Relaxed point defects in BaSr2Sc2CuLiTe2O5 (I-4m2)

Each is one defect in a periodic cell, named by the atoms that it adds and removes. Nearby atoms may have rearranged, and its site needn't be the most stable one. Unless it was free, the lattice is the bulk crystal's, which may come from another functional.

Li in place of one Te atom (Ba9Cu9Li10O45Sc18Sr18Te17, charge +3), relaxed in r2SCAN:
126
Lattice="12.5737 0 0 0 12.5737 0 6.2868 6.2868 14.1469" pbc="T T T"
Ba 6.286 6.286 0.034
Sc 12.573 12.572 1.933
Sc 4.193 4.194 1.97
Sc 8.379 4.194 1.97
Sc 12.573 4.184 1.977
Sc 4.193 8.378 1.97
Sc 8.379 8.378 1.972
Sc 12.573 8.386 1.978
Sc 4.184 12.573 1.977
Sc 8.389 12.573 1.977
O 4.189 2.096 2.231
O 8.384 2.096 2.233
O 2.091 4.192 2.226
O 6.286 4.194 2.203
O 10.481 4.193 2.225
O 4.193 6.286 2.228
O 8.381 6.286 2.23
O 2.092 8.38 2.226
O 6.286 8.379 2.203
O 10.481 8.377 2.226
O 4.189 10.476 2.231
O 8.382 10.477 2.233
O 6.286 12.573 2.201
O 12.574 2.073 2.349
O 12.573 6.286 2.252
O 12.573 10.499 2.349
O 2.067 12.573 2.324
O 10.505 12.572 2.324
Sr 2.134 2.141 3.673
Sr 6.285 2.115 3.685
Sr 10.44 2.142 3.67
Sr 2.114 6.286 3.693
Sr 6.286 6.287 3.71
Sr 10.458 6.285 3.696
Sr 2.133 10.432 3.672
Sr 10.44 10.431 3.669
Sr 6.285 10.459 3.685
Te 4.175 12.573 5.327
Te 8.397 12.574 5.326
Te 4.208 4.209 5.392
Te 8.366 4.207 5.389
Te 12.576 4.2 5.388
Te 4.204 8.365 5.39
Te 8.363 8.363 5.389
Te 12.573 8.371 5.387
Li 6.287 4.211 7.049
Li 10.415 4.251 7.014
Li 14.733 4.253 7.017
Li 10.413 8.317 7.015
Li 14.732 8.319 7.016
Li 6.284 8.36 7.047
Cu 4.263 10.431 6.974
Cu 8.304 10.431 6.973
Li 6.285 12.573 7.017
Cu 4.265 14.715 6.976
Cu 8.309 14.715 6.975
Cu 4.206 6.287 7.057
Cu 8.366 6.285 7.055
Cu 12.575 6.285 7.119
Cu 12.571 9.94 7.324
Li 9.818 12.572 7.336
Li 15.329 12.574 7.337
Cu 12.576 15.203 7.325
Li 12.573 12.57 7.571
Te 10.491 10.502 8.625
Te 14.65 10.504 8.624
Te 10.494 14.641 8.624
Te 14.654 14.642 8.629
Te 6.286 6.288 8.685
Te 10.47 6.283 8.695
Te 14.677 6.287 8.698
Te 6.286 10.489 8.659
Te 6.288 14.655 8.658
Sr 8.365 8.372 10.384
Sr 12.573 8.359 10.438
Sr 16.779 8.371 10.381
Sr 8.365 16.773 10.382
Sr 12.574 16.786 10.44
Sr 16.78 16.775 10.381
Sr 8.348 12.572 10.452
Sr 16.796 12.573 10.454
Sr 12.572 12.573 10.566
O 8.377 6.286 11.847
O 16.768 6.287 11.85
O 8.379 10.471 11.839
O 16.765 10.469 11.839
O 8.379 14.676 11.84
O 16.766 14.678 11.842
O 12.573 6.286 11.889
O 6.284 8.381 11.867
O 10.466 8.383 11.862
O 14.678 8.384 11.863
O 12.572 10.468 11.866
O 6.285 12.572 11.907
O 10.463 12.572 11.877
O 14.68 12.573 11.877
O 12.573 14.677 11.867
O 6.284 16.764 11.868
O 10.466 16.761 11.862
O 14.679 16.762 11.867
Sc 6.286 6.286 12.107
Sc 10.464 6.286 12.126
Sc 14.681 6.287 12.127
Sc 6.285 10.463 12.136
Sc 10.469 10.47 12.139
Sc 14.675 10.47 12.14
Sc 6.286 14.682 12.137
Sc 10.469 14.676 12.139
Sc 14.676 14.676 12.141
O 6.286 6.286 14.114
O 10.432 6.286 14.127
O 14.713 6.287 14.128
Ba 8.397 8.388 14.095
Ba 12.573 8.373 14.133
Ba 16.749 8.388 14.099
O 6.286 10.44 14.133
O 10.462 10.472 14.123
O 14.683 10.473 14.124
Ba 8.38 12.572 14.143
Ba 16.765 12.573 14.141
O 6.286 14.705 14.134
O 10.462 14.672 14.123
O 14.683 14.671 14.125
Ba 8.396 16.757 14.096
Ba 12.574 16.773 14.131
Ba 16.749 16.757 14.101

Li in place of one Te atom (Ba9Cu9Li10O45Sc18Sr18Te17, charge -1), relaxed in r2SCAN:
126
Lattice="12.5737 0 0 0 12.5737 0 6.2868 6.2868 14.1469" pbc="T T T"
Ba 10.504 2.076 0.002
Ba 2.097 6.285 0
Ba 6.285 6.285 0.003
O 8.376 8.387 -0.001
Ba 2.069 10.496 0
Ba 10.504 10.496 -0.001
Sc 4.186 4.187 1.999
Sc 8.386 4.187 1.998
Sc 12.573 4.197 1.98
Sc 4.186 8.384 1.999
Sc 8.387 8.384 2
Sc 12.574 8.374 1.981
Sc 4.202 12.573 1.972
Sc 8.372 12.572 1.972
Sc 12.575 12.572 2.04
O 12.577 2.117 2.146
O 12.575 10.456 2.148
O 2.124 12.573 2.141
O 10.45 12.571 2.145
O 2.097 4.196 2.222
O 6.286 4.193 2.248
O 10.476 4.198 2.222
O 12.573 6.286 2.233
O 2.097 8.374 2.22
O 6.286 8.379 2.247
O 10.476 8.374 2.221
O 4.2 2.092 2.253
O 8.371 2.092 2.253
O 4.193 6.286 2.264
O 8.382 6.286 2.265
O 4.202 10.48 2.254
O 8.373 10.48 2.255
O 6.287 12.571 2.273
Sr 2.068 2.074 3.681
Sr 6.286 2.092 3.724
Sr 10.506 2.075 3.674
Sr 2.067 6.286 3.735
Sr 6.286 6.287 3.736
Sr 10.505 6.287 3.737
Sr 2.068 10.498 3.68
Sr 6.287 10.479 3.727
Sr 10.506 10.497 3.681
Te 12.576 4.102 5.387
Te 4.18 4.183 5.42
Te 8.393 4.184 5.423
Te 4.178 8.39 5.421
Te 8.392 8.389 5.423
Te 12.572 8.465 5.384
Te 4.115 12.574 5.437
Te 8.46 12.574 5.433
Li 12.571 12.579 5.442
Cu 12.57 6.285 6.945
Li 6.285 4.19 7.049
Cu 4.178 6.285 7.049
Cu 8.393 6.285 7.049
Li 6.285 8.381 7.047
Li 10.517 8.42 7.048
Li 14.627 8.421 7.048
Li 6.287 12.573 7.039
Li 10.517 4.151 7.05
Li 14.631 4.151 7.05
Cu 4.188 10.474 7.067
Cu 8.379 10.474 7.065
Cu 4.192 14.673 7.067
Cu 8.38 14.673 7.068
Li 10.395 12.575 7.226
Li 14.749 12.573 7.224
Cu 12.571 11.372 7.601
Cu 12.573 13.783 7.601
Te 6.285 6.286 8.683
Te 10.491 6.288 8.663
Te 14.651 6.286 8.661
Te 6.286 10.481 8.69
Te 6.286 14.663 8.692
Te 10.423 10.442 8.783
Te 14.718 10.44 8.783
Te 10.424 14.705 8.786
Te 14.721 14.703 8.784
Sr 8.377 8.369 10.412
Sr 12.574 8.385 10.392
Sr 16.766 8.368 10.406
Sr 8.379 12.573 10.414
Sr 16.765 12.57 10.415
Sr 8.377 16.775 10.409
Sr 12.572 16.761 10.394
Sr 16.767 16.776 10.41
Sr 12.572 12.573 10.47
O 12.573 6.287 11.833
O 8.387 6.285 11.868
O 16.757 6.285 11.865
O 6.283 8.381 11.882
O 10.478 8.376 11.895
O 14.667 8.375 11.897
O 8.376 10.473 11.887
O 12.573 10.466 11.892
O 16.768 10.471 11.887
O 6.285 12.572 11.867
O 10.469 12.572 11.924
O 14.674 12.572 11.924
O 8.376 14.672 11.89
O 12.573 14.678 11.893
O 16.768 14.672 11.885
O 6.285 16.761 11.883
O 10.477 16.769 11.897
O 14.666 16.768 11.893
Sc 6.286 6.285 12.138
Sc 10.488 6.286 12.129
Sc 14.658 6.285 12.129
Sc 6.285 10.479 12.135
Sc 10.468 10.47 12.143
Sc 14.677 10.469 12.142
Sc 6.285 14.666 12.136
Sc 10.468 14.676 12.143
Sc 14.677 14.675 12.143
O 6.283 6.287 14.108
O 10.531 6.286 14.123
O 14.618 6.284 14.122
Ba 8.356 8.364 14.144
Ba 12.573 8.399 14.13
O 6.286 10.507 14.123
O 10.484 10.471 14.145
O 14.661 10.472 14.145
Ba 16.762 12.572 14.145
O 6.286 14.637 14.124
O 10.484 14.674 14.145
Ba 12.573 16.747 14.128

Li in place of one Te atom (Ba9Cu9Li10O45Sc18Sr18Te17, charge -3), relaxed in r2SCAN:
126
Lattice="12.5737 0 0 0 12.5737 0 6.2868 6.2868 14.1469" pbc="T T T"
Ba 2.055 2.074 0.037
Ba 10.519 2.072 0.039
O 4.208 4.187 0.007
O 8.364 4.188 0.006
O 4.209 8.385 0.007
O 8.366 8.384 0.007
Ba 2.059 10.499 0.038
Ba 6.288 10.464 -0.001
Ba 10.517 10.5 0.038
Sc 4.186 4.177 2.011
Sc 8.389 4.177 2.01
Sc 12.574 4.206 1.982
Sc 4.186 8.397 2.011
Sc 8.388 8.395 2.012
Sc 12.574 8.369 1.981
Sc 4.193 12.575 2.001
Sc 8.383 12.574 2.003
O 12.576 2.132 2.111
O 12.575 10.445 2.107
O 2.129 12.572 2.118
O 10.445 12.571 2.127
Sc 12.576 12.571 2.064
O 2.099 4.202 2.219
O 10.475 4.202 2.223
O 12.575 6.288 2.166
O 2.099 8.375 2.219
O 10.474 8.373 2.225
O 4.2 2.092 2.274
O 8.374 2.092 2.274
O 6.287 4.182 2.273
O 4.205 6.287 2.272
O 8.372 6.286 2.275
O 6.287 8.392 2.276
O 4.202 10.483 2.272
O 8.373 10.481 2.274
O 6.287 12.573 2.311
Sr 2.09 6.289 3.721
Sr 6.287 6.286 3.737
Sr 10.484 6.287 3.725
Sr 2 2.059 3.763
Sr 6.287 2.079 3.755
Sr 10.578 2.059 3.763
Sr 2 10.517 3.767
Sr 6.287 10.496 3.756
Sr 10.575 10.515 3.765
Te 12.576 4.271 5.33
Te 12.571 8.305 5.332
Li 12.566 12.57 5.282
Te 4.175 4.177 5.444
Te 8.403 4.174 5.446
Te 4.171 8.399 5.442
Te 8.4 8.397 5.45
Te 4.07 12.575 5.493
Te 8.507 12.573 5.495
Cu 12.57 10.715 6.8
Cu 12.565 14.433 6.786
Cu 12.573 6.286 7.019
Li 6.287 12.575 7.038
Li 10.563 4.114 7.052
Li 14.589 4.121 7.05
Li 6.287 4.182 7.063
Cu 4.181 6.287 7.052
Cu 8.387 6.284 7.054
Li 6.282 8.391 7.062
Li 10.558 8.453 7.054
Li 14.587 8.454 7.05
Cu 4.152 10.484 7.115
Cu 8.418 10.483 7.12
Li 10.838 12.574 7.099
Li 14.299 12.574 7.089
Cu 4.153 14.665 7.12
Cu 8.42 14.661 7.123
Te 6.284 6.287 8.694
Te 10.482 6.286 8.674
Te 14.661 6.288 8.673
Te 6.285 10.484 8.709
Te 6.286 14.664 8.712
Te 10.464 10.454 8.793
Te 14.679 10.455 8.787
Te 10.466 14.692 8.795
Te 14.675 14.691 8.785
Sr 12.571 12.57 10.34
Sr 8.393 8.383 10.418
Sr 12.572 8.385 10.401
Sr 16.751 8.382 10.414
Sr 8.399 12.571 10.398
Sr 16.744 12.572 10.396
Sr 8.392 16.765 10.418
Sr 12.572 16.762 10.403
Sr 16.75 16.764 10.416
O 12.574 6.288 11.84
O 8.396 6.287 11.876
O 16.748 6.286 11.864
O 6.284 8.388 11.869
O 10.484 8.374 11.92
O 14.66 8.374 11.919
O 8.378 10.48 11.909
O 12.573 10.476 11.895
O 16.766 10.479 11.906
O 6.284 12.573 11.858
O 10.48 12.573 11.918
O 14.663 12.573 11.915
O 8.377 14.666 11.911
O 12.573 14.669 11.893
O 16.766 14.666 11.901
O 6.284 16.759 11.875
O 10.483 16.772 11.923
O 14.659 16.771 11.92
Sc 6.286 6.286 12.128
Sc 6.284 10.482 12.132
Sc 10.475 10.475 12.136
Sc 14.67 10.474 12.136
Sc 6.284 14.664 12.134
Sc 10.475 14.672 12.136
Sc 14.67 14.672 12.137
Sc 10.489 6.287 12.152
Sc 14.658 6.286 12.15
O 6.277 6.295 14.086
O 10.557 6.289 14.145
O 14.6 6.287 14.144
Ba 12.575 8.395 14.145
O 6.285 10.508 14.117
Ba 8.377 12.574 14.136
Ba 12.573 12.576 14.125
Ba 16.768 12.573 14.135
O 6.282 14.635 14.118

Li in place of one Te atom (Ba9Cu9Li10O45Sc18Sr18Te17, charge +2, atomic moments summing to 0.3 μB), loosely relaxed in r2SCAN:
126
Lattice="12.5737 0 0 0 12.5737 0 6.2868 6.2868 14.1469" pbc="T T T"
Ba 6.288 6.284 0.052
Sc 12.575 12.573 1.944
Sc 4.187 4.187 1.98
Sc 8.387 4.187 1.982
Sc 12.575 4.187 1.981
Sc 4.187 8.383 1.981
Sc 8.387 8.384 1.984
Sc 12.575 8.384 1.983
Sc 4.185 12.572 1.979
Sc 8.388 12.572 1.982
O 4.184 2.094 2.239
O 8.394 2.095 2.239
O 2.092 4.187 2.23
O 6.287 4.19 2.201
O 10.483 4.182 2.231
O 4.191 6.286 2.228
O 8.383 6.285 2.23
O 12.575 6.285 2.243
O 2.092 8.385 2.23
O 6.287 8.377 2.203
O 10.483 8.387 2.232
O 4.181 10.477 2.237
O 8.395 10.478 2.24
O 6.286 12.575 2.186
O 12.57 2.078 2.318
O 12.573 10.493 2.315
O 2.073 12.572 2.304
O 10.501 12.574 2.302
Sr 2.105 2.117 3.699
Sr 6.288 2.114 3.681
Sr 10.466 2.113 3.71
Sr 2.11 6.286 3.694
Sr 6.286 6.282 3.706
Sr 10.465 6.284 3.689
Sr 2.105 10.457 3.702
Sr 6.286 10.461 3.674
Sr 10.469 10.462 3.706
Te 4.209 12.577 5.341
Te 8.358 12.574 5.336
Te 4.2 4.197 5.403
Te 8.375 4.195 5.401
Te 12.577 4.206 5.392
Te 4.195 8.372 5.402
Te 8.375 8.371 5.404
Te 12.575 8.369 5.395
Li 10.44 4.231 7.032
Li 14.709 4.229 7.036
Li 10.441 8.341 7.034
Li 14.709 8.343 7.039
Li 6.284 8.37 7.049
Cu 4.227 10.469 7.007
Cu 8.336 10.464 7.002
Li 6.283 12.572 7.047
Li 14.974 12.572 7.037
Cu 4.228 14.678 7.008
Cu 8.334 14.683 7.003
Li 6.286 4.2 7.051
Cu 4.202 6.286 7.054
Cu 8.371 6.284 7.054
Cu 12.576 6.286 7.104
Li 10.097 12.575 7.083
Cu 12.578 10.073 7.22
Cu 12.577 15.077 7.223
Li 12.537 12.574 7.549
Te 10.504 10.527 8.629
Te 14.641 10.528 8.63
Te 10.498 14.618 8.625
Te 14.646 14.617 8.629
Te 6.288 6.287 8.688
Te 10.466 6.286 8.7
Te 14.682 6.286 8.703
Te 6.289 10.481 8.677
Te 6.289 14.66 8.677
Sr 8.373 8.38 10.398
Sr 12.574 8.372 10.43
Sr 16.775 8.382 10.401
Sr 8.365 12.572 10.429
Sr 16.778 12.573 10.422
Sr 8.372 16.766 10.398
Sr 12.575 16.771 10.427
Sr 16.773 16.763 10.402
Sr 12.577 12.574 10.569
O 8.379 6.286 11.852
O 12.574 6.285 11.888
O 16.768 6.287 11.853
O 6.288 8.382 11.878
O 10.471 8.385 11.872
O 14.674 8.385 11.873
O 8.382 10.475 11.851
O 12.574 10.47 11.88
O 16.765 10.478 11.852
O 6.284 12.573 11.897
O 10.468 12.573 11.893
O 14.679 12.573 11.898
O 8.382 14.67 11.853
O 12.575 14.676 11.883
O 16.765 14.668 11.855
O 6.287 16.763 11.88
O 10.472 16.76 11.872
O 14.673 16.761 11.877
Sc 6.286 6.287 12.113
Sc 10.468 6.286 12.126
Sc 14.68 6.287 12.13
Sc 6.286 10.47 12.134
Sc 10.469 10.471 12.145
Sc 14.679 10.471 12.146
Sc 6.286 14.676 12.134
Sc 10.47 14.675 12.145
Sc 14.679 14.676 12.148
O 6.287 6.286 14.119
O 10.438 6.286 14.126
O 14.71 6.287 14.13
Ba 8.393 8.383 14.116
Ba 12.574 8.369 14.134
Ba 16.756 8.384 14.108
O 6.287 10.451 14.133
O 10.462 10.469 14.131
O 14.687 10.469 14.132
Ba 8.378 12.571 14.139
Ba 16.769 12.571 14.141
O 6.287 14.693 14.134
O 10.462 14.675 14.131
O 14.687 14.675 14.134
Ba 8.393 16.763 14.112
Ba 12.574 16.776 14.137
Ba 16.755 16.763 14.11

Li in place of one Te atom (Ba9Cu9Li10O45Sc18Sr18Te17, charge -2, atomic moments summing to 0.4 μB), relaxed in r2SCAN:
126
Lattice="12.5737 0 0 0 12.5737 0 6.2868 6.2868 14.1469" pbc="T T T"
Ba 2.063 2.077 0.018
Ba 10.509 2.076 0.021
O 4.204 4.183 0.002
O 8.367 4.182 0.002
Ba 2.088 6.286 0.003
Ba 10.483 6.285 0.001
O 4.205 8.388 0.003
O 8.368 8.387 0.003
Ba 2.065 10.495 0.018
Ba 10.508 10.496 0.02
Sc 4.185 4.183 2.004
Sc 8.388 4.183 2.004
Sc 12.574 4.2 1.986
Sc 4.186 8.389 2.004
Sc 8.388 8.389 2.004
Sc 12.573 8.373 1.986
Sc 4.197 12.574 1.986
Sc 8.377 12.573 1.986
O 12.576 2.12 2.137
O 12.575 10.453 2.138
O 2.124 12.573 2.145
O 10.448 12.572 2.147
Sc 12.574 12.572 2.055
O 2.099 4.197 2.217
O 10.474 4.198 2.217
O 12.574 6.287 2.178
O 2.099 8.377 2.217
O 10.474 8.375 2.219
O 4.201 2.092 2.264
O 8.371 2.092 2.264
O 6.287 4.188 2.26
O 4.199 6.287 2.268
O 8.377 6.286 2.269
O 6.287 8.385 2.26
O 4.203 10.482 2.264
O 8.371 10.481 2.265
O 6.287 12.573 2.286
Sr 2.039 2.067 3.725
Sr 6.286 2.093 3.738
Sr 10.535 2.067 3.719
Sr 2.075 6.288 3.73
Sr 6.287 6.287 3.736
Sr 10.498 6.288 3.733
Sr 2.04 10.507 3.724
Sr 6.287 10.481 3.741
Sr 10.533 10.505 3.722
Te 12.572 4.188 5.332
Te 12.572 8.387 5.334
Te 4.175 4.18 5.431
Te 8.397 4.179 5.433
Te 4.176 8.393 5.433
Te 8.397 8.395 5.436
Te 4.124 12.573 5.45
Li 12.571 12.573 5.397
Te 8.45 12.573 5.45
Cu 12.571 6.287 6.943
Li 10.56 4.119 7.042
Li 14.588 4.123 7.041
Li 10.556 8.449 7.044
Li 14.589 8.448 7.042
Li 6.286 4.185 7.054
Cu 4.176 6.285 7.052
Cu 8.396 6.285 7.051
Li 6.285 8.385 7.054
Cu 4.178 10.478 7.089
Cu 8.391 10.478 7.092
Li 6.287 12.573 7.051
Cu 4.18 14.672 7.089
Cu 8.395 14.671 7.093
Li 10.475 12.573 7.158
Li 14.669 12.573 7.152
Cu 12.571 11.301 7.428
Cu 12.573 13.846 7.422
Te 6.286 6.285 8.686
Te 10.495 6.286 8.658
Te 14.649 6.286 8.658
Te 6.282 10.479 8.703
Te 6.288 14.664 8.704
Te 10.429 10.449 8.799
Te 14.71 10.449 8.795
Te 10.435 14.696 8.797
Te 14.712 14.695 8.793
Sr 8.382 8.371 10.414
Sr 12.572 8.385 10.393
Sr 16.761 8.37 10.408
Sr 8.382 12.571 10.417
Sr 12.572 12.572 10.399
Sr 16.762 12.572 10.415
Sr 8.383 16.773 10.411
Sr 12.573 16.76 10.396
Sr 16.761 16.774 10.409
O 12.573 6.287 11.837
O 8.391 6.285 11.868
O 16.754 6.285 11.864
O 6.283 8.381 11.876
O 10.48 8.374 11.902
O 14.664 8.374 11.903
O 8.376 10.474 11.899
O 12.572 10.469 11.891
O 16.768 10.472 11.898
O 6.284 12.571 11.877
O 10.472 12.572 11.928
O 14.671 12.572 11.926
O 8.376 14.671 11.901
O 12.573 14.674 11.891
O 16.768 14.671 11.896
O 6.284 16.762 11.877
O 10.48 16.77 11.904
O 14.665 16.77 11.904
Sc 6.286 6.285 12.136
Sc 10.487 6.286 12.14
Sc 14.657 6.286 12.138
Sc 6.285 10.475 12.138
Sc 10.471 10.472 12.139
Sc 14.673 10.471 12.14
Sc 6.285 14.669 12.138
Sc 10.472 14.673 12.14
Sc 14.674 14.673 12.14
O 6.283 6.287 14.102
O 10.534 6.286 14.133
O 14.614 6.285 14.132
Ba 12.573 8.395 14.132
O 6.286 10.493 14.122
Ba 12.572 12.573 14.135
O 6.285 14.651 14.122
Ba 12.573 16.75 14.131

Li in place of one Ba atom (Ba8Cu9Li10O45Sc18Sr18Te18, charge -1), loosely relaxed in r2SCAN:
126
Lattice="12.5737 0 0 0 12.5737 0 6.2868 6.2868 14.1469" pbc="T T T"
Ba 2.112 2.113 0.001
O 8.413 4.163 -0.001
Li 6.371 6.281 0.056
Sc 4.211 4.214 1.977
Sc 8.362 4.21 1.981
Sc 12.574 4.196 1.995
Sc 4.21 8.363 1.98
Sc 8.361 8.362 1.982
Sc 12.573 8.377 1.997
Sc 4.197 12.575 1.997
Sc 8.377 12.573 1.997
Sc 12.574 12.574 1.997
O 2.096 4.194 2.248
O 10.476 4.19 2.247
O 2.095 8.382 2.246
O 10.476 8.382 2.244
O 2.097 12.572 2.242
O 10.476 12.575 2.243
O 4.197 2.098 2.268
O 8.381 2.097 2.266
O 12.571 2.097 2.263
O 6.286 4.17 2.274
O 4.169 6.287 2.292
O 8.397 6.286 2.285
O 12.573 6.287 2.275
O 6.285 8.403 2.267
O 4.192 10.477 2.267
O 8.381 10.476 2.265
O 12.574 10.477 2.263
O 6.286 12.574 2.256
Sr 2.102 2.102 3.719
Sr 6.288 2.093 3.74
Sr 10.471 2.101 3.727
Sr 2.096 6.291 3.736
Sr 6.285 6.29 3.687
Sr 10.474 6.289 3.73
Sr 2.102 10.47 3.725
Sr 6.285 10.478 3.737
Sr 10.471 10.473 3.724
Te 4.199 4.2 5.438
Te 8.374 4.199 5.438
Te 12.575 4.194 5.437
Te 4.198 8.373 5.439
Te 8.374 8.376 5.439
Te 12.574 8.379 5.44
Te 4.192 12.576 5.436
Te 8.381 12.578 5.438
Te 12.574 12.578 5.431
Li 6.286 4.197 7.075
Li 10.474 4.187 7.07
Li 14.671 4.19 7.072
Cu 4.191 6.288 7.079
Cu 8.378 6.288 7.076
Cu 12.573 6.287 7.071
Li 6.285 8.377 7.074
Li 10.474 8.386 7.069
Li 14.672 8.386 7.072
Cu 4.184 10.475 7.069
Cu 8.384 10.477 7.069
Cu 12.571 10.481 7.064
Li 6.285 12.575 7.071
Li 10.482 12.575 7.067
Li 14.663 12.574 7.068
Cu 4.185 14.675 7.072
Cu 8.385 14.675 7.072
Cu 12.57 14.669 7.065
Te 6.286 6.288 8.712
Te 10.479 6.287 8.7
Te 14.666 6.29 8.708
Te 6.284 10.477 8.704
Te 10.484 10.484 8.699
Te 14.66 10.483 8.704
Te 6.288 14.667 8.705
Te 10.482 14.661 8.704
Te 14.657 14.663 8.701
Sr 8.388 8.391 10.414
Sr 12.568 8.386 10.411
Sr 16.76 8.39 10.419
Sr 8.38 12.574 10.401
Sr 16.765 12.578 10.402
Sr 8.389 16.757 10.419
Sr 12.574 16.762 10.405
Sr 16.756 16.754 10.418
Sr 12.572 12.575 10.465
O 12.574 10.458 11.849
O 12.574 14.695 11.849
O 8.383 6.289 11.879
O 12.573 6.286 11.865
O 16.762 6.285 11.877
O 6.286 8.384 11.899
O 10.473 8.385 11.896
O 14.668 8.383 11.893
O 8.382 10.479 11.873
O 16.763 10.483 11.873
O 6.285 12.574 11.886
O 10.449 12.576 11.865
O 14.693 12.573 11.869
O 8.384 14.668 11.875
O 16.764 14.668 11.881
O 6.285 16.763 11.898
O 10.478 16.765 11.894
O 14.667 16.763 11.9
Sc 6.285 6.287 12.144
Sc 10.483 6.287 12.145
Sc 14.663 6.288 12.147
Sc 6.286 10.484 12.144
Sc 6.288 14.665 12.145
Sc 10.5 10.502 12.162
Sc 14.647 10.5 12.163
Sc 10.5 14.648 12.163
Sc 14.646 14.649 12.161
O 10.48 6.288 14.145
O 14.668 6.286 14.145
O 18.857 6.289 14.144
Ba 12.575 8.419 14.139
Ba 16.746 8.401 14.139
O 10.437 10.437 14.143
O 6.286 10.478 14.143
Ba 8.419 12.571 14.142
Ba 16.733 12.572 14.144
O 6.288 14.668 14.144
O 10.436 14.712 14.145
O 14.699 14.698 14.145
Ba 12.57 16.733 14.145
Ba 8.396 16.751 14.141
Ba 16.751 16.751 14.144

Li in place of one Sc atom (Ba9Cu9Li10O45Sc17Sr18Te18, charge -2), relaxed in r2SCAN:
126
Lattice="12.5737 0 0 0 12.5737 0 6.2868 6.2868 14.1469" pbc="T T T"
Ba 6.285 2.101 0.011
O 4.21 4.21 0.007
O 8.361 4.21 0.008
Ba 2.099 6.286 0.013
Ba 6.285 6.285 0.018
Ba 10.47 6.286 0.014
O 4.208 8.365 0.007
O 8.363 8.366 0.008
Ba 6.285 10.473 0.01
Ba 1.978 1.982 0.105
Ba 10.594 1.979 0.11
Ba 1.986 10.584 0.094
Ba 10.586 10.587 0.1
Li 12.589 12.531 1.902
Sc 4.181 4.183 2.009
Sc 8.389 4.183 2.009
Sc 12.572 4.201 2
Sc 4.183 8.389 2.009
Sc 8.388 8.39 2.01
Sc 12.572 8.379 1.999
Sc 4.193 12.574 1.997
Sc 8.375 12.573 1.997
O 12.574 2.191 2.212
O 2.104 4.215 2.245
O 10.465 4.214 2.246
O 2.104 8.363 2.245
O 10.466 8.365 2.246
O 12.575 10.396 2.212
O 2.178 12.571 2.193
O 10.387 12.571 2.195
O 4.205 2.106 2.266
O 8.363 2.106 2.267
O 6.285 4.198 2.263
O 4.199 6.287 2.283
O 8.374 6.287 2.284
O 12.571 6.291 2.316
O 6.285 8.376 2.262
O 4.207 10.468 2.266
O 8.361 10.468 2.268
O 6.283 12.574 2.291
Sr 2.015 2.017 3.657
Sr 10.556 2.015 3.655
Sr 6.283 2.093 3.734
Sr 2.091 6.29 3.738
Sr 6.285 6.287 3.737
Sr 10.479 6.29 3.74
Sr 6.284 10.482 3.735
Sr 2.018 10.556 3.66
Sr 10.553 10.558 3.66
Te 4.175 4.176 5.429
Te 8.392 4.176 5.429
Te 12.571 4.181 5.447
Te 4.176 8.398 5.43
Te 8.394 8.4 5.435
Te 12.573 8.397 5.45
Te 4.179 12.574 5.445
Te 8.391 12.576 5.448
Te 12.573 12.574 5.493
Cu 4.189 6.286 7.046
Cu 8.378 6.285 7.046
Li 6.284 4.189 7.057
Li 10.477 4.182 7.07
Li 14.665 4.183 7.071
Cu 12.57 6.288 7.064
Li 6.283 8.385 7.058
Li 10.478 8.393 7.073
Li 14.667 8.393 7.072
Cu 4.187 10.484 7.074
Cu 8.379 10.486 7.076
Cu 12.573 10.482 7.101
Li 6.283 12.575 7.07
Li 10.472 12.575 7.091
Li 14.672 12.574 7.091
Cu 4.187 14.666 7.074
Cu 8.379 14.667 7.076
Cu 12.572 14.668 7.096
Te 6.284 6.287 8.691
Te 10.47 6.287 8.698
Te 14.673 6.289 8.699
Te 6.283 10.474 8.706
Te 10.47 10.477 8.722
Te 14.674 10.477 8.724
Te 6.284 14.674 8.707
Te 10.471 14.672 8.721
Te 14.671 14.671 8.722
Sr 8.383 8.386 10.436
Sr 12.572 8.386 10.41
Sr 16.759 8.385 10.435
Sr 8.383 12.573 10.413
Sr 12.572 12.572 10.434
Sr 16.76 12.572 10.414
Sr 8.385 16.761 10.435
Sr 12.572 16.762 10.41
Sr 16.758 16.762 10.433
O 12.572 6.287 11.844
O 8.395 6.287 11.862
O 16.749 6.286 11.864
O 6.283 8.395 11.886
O 10.489 8.383 11.882
O 14.654 8.383 11.882
O 8.382 10.491 11.864
O 12.572 10.478 11.882
O 16.762 10.491 11.865
O 6.284 12.574 11.867
O 10.475 12.573 11.902
O 14.667 12.573 11.904
O 8.382 14.657 11.865
O 12.572 14.669 11.881
O 16.762 14.657 11.863
O 6.283 16.75 11.878
O 10.49 16.763 11.883
O 14.653 16.763 11.883
Sc 6.285 6.284 12.129
Sc 10.481 6.287 12.144
Sc 14.663 6.287 12.145
Sc 6.285 10.483 12.147
Sc 6.285 14.665 12.146
Sc 10.466 10.468 12.164
Sc 14.677 10.468 12.164
Sc 10.467 14.678 12.163
Sc 14.676 14.678 12.163
O 6.288 6.281 14.065
O 10.525 6.286 14.132
O 14.618 6.285 14.133
O 6.285 10.528 14.134
O 6.285 14.624 14.134
